Relaxed crystal structures

Co6InN3 (Cm), relaxed in r2SCAN:
{"group": "Cm", "cell": {"a": 6.003, "b": 7.138, "c": 5.173, "beta": 90.13}, "sites": [["Co", "2a", 0, 0, 0], ["Co", "2a", 0.4022, 0, 0.0938], ["Co", "4b", 0.1717, 0.3196, 0.7959], ["Co", "4b", 0.2203, 0.3185, 0.2887], ["In", "2a", 0.1868, 0, 0.5422], ["N", "2a", 0.7043, 0, 0.541], ["N", "4b", 0.4526, 0.2497, 0.0478]]}

Co6InN3 (Pmmm), relaxed in r2SCAN:
{"group": "Pmmm", "cell": {"a": 3.62, "b": 3.786, "c": 8.081}, "sites": [["In", "1a", 0, 0, 0], ["Co", "2s", 0.5, 0, 0.2359], ["Co", "2r", 0, 0.5, 0.2612], ["N", "2t", 0.5, 0.5, 0.2567], ["Co", "1c", 0, 0, 0.5], ["Co", "1h", 0.5, 0.5, 0.5], ["N", "1d", 0.5, 0, 0.5]]}

Co6InN3 (P-4m2), relaxed in r2SCAN:
{"group": "P-4m2", "cell": {"a": 3.554, "c": 9.079}, "sites": [["In", "1a", 0, 0, 0], ["N", "2g", 0, 0.5, 0.1538], ["Co", "2f", 0.5, 0.5, 0.2767], ["Co", "2e", 0, 0, 0.2892], ["Co", "2g", 0, 0.5, 0.5246], ["N", "1c", 0.5, 0.5, 0.5]]}

Co6InN3 (Cmmm), relaxed in r2SCAN:
{"group": "Cmmm", "cell": {"a": 3.454, "b": 57.799, "c": 3.477}, "sites": [["N", "4i", 0, 0.0095, 0], ["N", "4j", 0.5, 0.0531, 0.5], ["N", "4j", 0.5, 0.072, 0.5], ["In", "4i", 0, 0.1364, 0], ["Co", "4i", 0.5, 0.1735, 0], ["Co", "4j", 0, 0.1735, 0.5], ["Co", "4i", 0, 0.2039, 0], ["Co", "4j", 0.5, 0.2036, 0.5], ["Co", "4i", 0.5, 0.2344, 0], ["Co", "4j", 0, 0.2345, 0.5]]}

Co6InN3 (Cmmm), relaxed in r2SCAN:
{"group": "Cmmm", "cell": {"a": 3.485, "b": 160.636, "c": 3.495}, "sites": [["N", "4i", 0, 0.0034, 0], ["N", "4j", 0.5, 0.019, 0.5], ["N", "4j", 0.5, 0.0258, 0.5], ["N", "4i", 0, 0.0414, 0], ["N", "4i", 0, 0.0482, 0], ["N", "4j", 0.5, 0.0638, 0.5], ["N", "4j", 0.5, 0.0706, 0.5], ["N", "4i", 0, 0.0862, 0], ["N", "4i", 0, 0.093, 0], ["In", "4j", 0.5, 0.1161, 0.5], ["In", "4i", 0, 0.1299, 0], ["In", "4j", 0.5, 0.1432, 0.5], ["Co", "4i", 0.5, 0.1566, 0], ["Co", "4j", 0, 0.1566, 0.5], ["Co", "4i", 0, 0.1674, 0], ["Co", "4j", 0.5, 0.1674, 0.5], ["Co", "4i", 0.5, 0.1784, 0], ["Co", "4j", 0, 0.1784, 0.5], ["Co", "4i", 0, 0.1894, 0], ["Co", "4j", 0.5, 0.1894, 0.5], ["Co", "4i", 0.5, 0.2004, 0], ["Co", "4j", 0, 0.2004, 0.5], ["Co", "4i", 0, 0.2115, 0], ["Co", "4j", 0.5, 0.2114, 0.5], ["Co", "4i", 0.5, 0.2224, 0], ["Co", "4j", 0, 0.2224, 0.5], ["Co", "4i", 0, 0.2335, 0], ["Co", "4j", 0.5, 0.2335, 0.5], ["Co", "4i", 0.5, 0.2445, 0], ["Co", "4j", 0, 0.2445, 0.5]]}

Co6InN3 (P4mm), relaxed in r2SCAN:
{"group": "P4mm", "cell": {"a": 3.501, "c": 39.486}, "sites": [["N", "1b", 0.5, 0.5, 0], ["Co", "2c", 0.5, 0, 0.0129], ["Co", "1a", 0, 0, 0.0574], ["Co", "1b", 0.5, 0.5, 0.0587], ["Co", "2c", 0.5, 0, 0.1026], ["Co", "1a", 0, 0, 0.147], ["Co", "1b", 0.5, 0.5, 0.1469], ["Co", "2c", 0.5, 0, 0.1917], ["Co", "1a", 0, 0, 0.2363], ["Co", "1b", 0.5, 0.5, 0.2361], ["Co", "2c", 0.5, 0, 0.281], ["Co", "1a", 0, 0, 0.3256], ["Co", "1b", 0.5, 0.5, 0.3256], ["Co", "2c", 0.5, 0, 0.3692], ["In", "1a", 0, 0, 0.4235], ["In", "1b", 0.5, 0.5, 0.477], ["In", "1a", 0, 0, 0.5328], ["N", "1b", 0.5, 0.5, 0.6262], ["N", "1b", 0.5, 0.5, 0.6539], ["N", "1a", 0, 0, 0.717], ["N", "1a", 0, 0, 0.7447], ["N", "1b", 0.5, 0.5, 0.8079], ["N", "1b", 0.5, 0.5, 0.8356], ["N", "1a", 0, 0, 0.8987], ["N", "1a", 0, 0, 0.9264]]}

Co6InN3 (Pmm2), relaxed in r2SCAN:
{"group": "Pmm2", "cell": {"a": 3.491, "b": 3.499, "c": 36.925}, "sites": [["N", "1a", 0, 0, 0], ["Co", "1c", 0.5, 0, 0.0143], ["Co", "1b", 0, 0.5, 0.0141], ["Co", "1a", 0, 0, 0.0633], ["Co", "1d", 0.5, 0.5, 0.0619], ["Co", "1c", 0.5, 0, 0.1103], ["Co", "1b", 0, 0.5, 0.1103], ["Co", "1a", 0, 0, 0.1579], ["Co", "1d", 0.5, 0.5, 0.1579], ["Co", "1c", 0.5, 0, 0.2059], ["Co", "1b", 0, 0.5, 0.2059], ["Co", "1a", 0, 0, 0.2536], ["Co", "1d", 0.5, 0.5, 0.2535], ["Co", "1c", 0.5, 0, 0.3016], ["Co", "1b", 0, 0.5, 0.3016], ["Co", "1a", 0, 0, 0.3493], ["Co", "1d", 0.5, 0.5, 0.3492], ["Co", "1c", 0.5, 0, 0.3953], ["Co", "1b", 0, 0.5, 0.3973], ["In", "1a", 0, 0, 0.4548], ["N", "1c", 0.5, 0, 0.4897], ["In", "1d", 0.5, 0.5, 0.5245], ["N", "1b", 0, 0.5, 0.5585], ["In", "1a", 0, 0, 0.595], ["N", "1d", 0.5, 0.5, 0.6967], ["N", "1d", 0.5, 0.5, 0.7263], ["N", "1a", 0, 0, 0.7944], ["N", "1a", 0, 0, 0.824], ["N", "1d", 0.5, 0.5, 0.892], ["N", "1d", 0.5, 0.5, 0.9216]]}

Co6InN3 (Cmcm), relaxed in r2SCAN:
{"group": "Cmcm", "cell": {"a": 3.634, "b": 48.56, "c": 3.634}, "sites": [["Co", "4c", 0, 0.0171, 0.25], ["Co", "4c", 0.5, 0.0171, 0.75], ["Co", "4c", 0.5, 0.0511, 0.25], ["Co", "4c", 0, 0.0505, 0.75], ["Co", "4c", 0, 0.0873, 0.25], ["Co", "4c", 0.5, 0.0874, 0.75], ["N", "4c", 0.5, 0.0907, 0.25], ["In", "4c", 0, 0.1319, 0.75], ["N", "4c", 0.5, 0.2029, 0.25], ["N", "4c", 0.5, 0.2254, 0.25]]}

Co6InN3 (P4/nmm), relaxed in r2SCAN:
{"group": "P4/nmm", "origin": 2, "cell": {"a": 3.732, "c": 17.983}, "sites": [["Co", "2a", 0.75, 0.25, 0], ["Co", "2c", 0.25, 0.25, 0.086], ["Co", "2c", 0.25, 0.25, 0.2963], ["Co", "2c", 0.25, 0.25, 0.9137], ["Co", "4f", 0.75, 0.25, 0.1821], ["In", "2c", 0.25, 0.25, 0.7031], ["N", "2c", 0.25, 0.25, 0.1924], ["N", "2c", 0.25, 0.25, 0.395], ["N", "2c", 0.25, 0.25, 0.4571]]}
